Relaxed structures from a DFT study of the gas-phase reaction RuO4 + SiF(OSiH3)3 → RuO3(OSi(OSiH3)3)F; second reactant: a molecular model of a fluoride, surface modeled: silica

They can include metastable forms and fragments. Learned potentials proposed many of the starting structures.

A free molecule (1 F, 9 H, 7 O, 1 Ru and 4 Si atoms, singlet), relaxed in ωB97X-D3(BJ):
22
pbc="F F F"
Ru 1.733 1.791 -0.42
F 3.46 2.413 -0.957
O 2.491 0.502 0.282
O 1.544 3.21 0.392
O 1.34 1.683 -2.018
O 0.025 1.217 0.149
Si -0.656 -0.259 -0.104
O -2.157 -0.195 0.471
Si -3.159 0.962 1.088
H -3.278 2.092 0.134
H -4.483 0.334 1.303
H -2.616 1.453 2.379
O 0.235 -1.376 0.657
Si 0.837 -1.638 2.17
H -0.056 -2.574 2.895
H 0.908 -0.348 2.904
H 2.19 -2.225 2.035
O -0.641 -0.586 -1.683
Si 0.353 -1.431 -2.695
H 0.214 -0.856 -4.052
H 1.758 -1.308 -2.23
H -0.044 -2.86 -2.701

The reactants' complex (1 F, 9 H, 7 O, 1 Ru and 4 Si atoms, singlet), relaxed in ωB97X-D3(BJ):
22
pbc="F F F"
Ru 0.065 -1.147 3.115
O -0.889 -1.817 4.291
O -0.737 0.143 2.446
O 1.483 -0.646 3.8
O 0.365 -2.289 1.953
F 1.744 0.234 0.902
Si 0.854 0.605 -0.37
O 1.847 0.826 -1.616
Si 2.306 -0.024 -2.95
H 2.97 -1.288 -2.543
H 1.115 -0.339 -3.778
H 3.248 0.819 -3.721
O -0.126 -0.636 -0.655
Si -1.502 -1.525 -0.67
H -1.147 -2.921 -1.015
H -2.425 -0.971 -1.691
H -2.162 -1.485 0.657
O 0.057 1.963 -0.05
Si -1.434 2.501 0.385
H -1.804 3.615 -0.521
H -1.406 2.982 1.785
H -2.422 1.401 0.243
